Relaxed crystal structures

BaSrNF (R3m), relaxed in r2SCAN+rVV10:
{"group": "R3m", "cell": {"a": 3.839, "c": 19.213}, "sites": [["Ba", "3a", 0, 0, 0.2503], ["Sr", "3a", 0, 0, 0.7337], ["N", "3a", 0, 0, -0.0065], ["F", "3a", 0, 0, 0.4776]]}

BaScON (P4/nmm), relaxed in r2SCAN+rVV10:
{"group": "P4/nmm", "origin": 2, "cell": {"a": 4.095, "c": 7.907}, "sites": [["Ba", "2c", 0.25, 0.25, 0.8272], ["Sc", "2c", 0.25, 0.25, 0.4192], ["N", "2b", 0.75, 0.25, 0.5], ["O", "2c", 0.25, 0.25, 0.1565]]}

BaScON (Pmmn), relaxed in r2SCAN+rVV10:
{"group": "Pmmn", "origin": 2, "cell": {"a": 4.337, "b": 3.737, "c": 8.131}, "sites": [["Ba", "2a", 0.25, 0.25, 0.8343], ["Sc", "2a", 0.25, 0.25, 0.4201], ["N", "2b", 0.25, 0.75, 0.5505], ["O", "2a", 0.25, 0.25, 0.1624]]}

RaHfN2 (P4/nmm), relaxed in r2SCAN+rVV10:
{"group": "P4/nmm", "origin": 2, "cell": {"a": 4.16, "c": 8.559}, "sites": [["Ra", "2c", 0.25, 0.25, 0.8463], ["Hf", "2c", 0.25, 0.25, 0.4181], ["N", "2b", 0.75, 0.25, 0.5], ["N", "2c", 0.25, 0.25, 0.1879]]}

RaHfN2 (R-3m), relaxed in r2SCAN+rVV10:
{"group": "R-3m", "cell": {"a": 3.412, "c": 19.264}, "sites": [["Ra", "3a", 0, 0, 0], ["Hf", "3b", 0, 0, 0.5], ["N", "6c", 0, 0, 0.2258]]}

RaHfN2 (Cmce), relaxed in r2SCAN+rVV10:
{"group": "Cmce", "cell": {"a": 6.293, "b": 13.156, "c": 8.033}, "sites": [["Ra", "8f", 0, 0.3243, 0.0786], ["Hf", "8f", 0, 0.0649, 0.1478], ["N", "8e", 0.25, 0.1396, 0.25], ["N", "8f", 0, 0.0925, 0.8993]]}
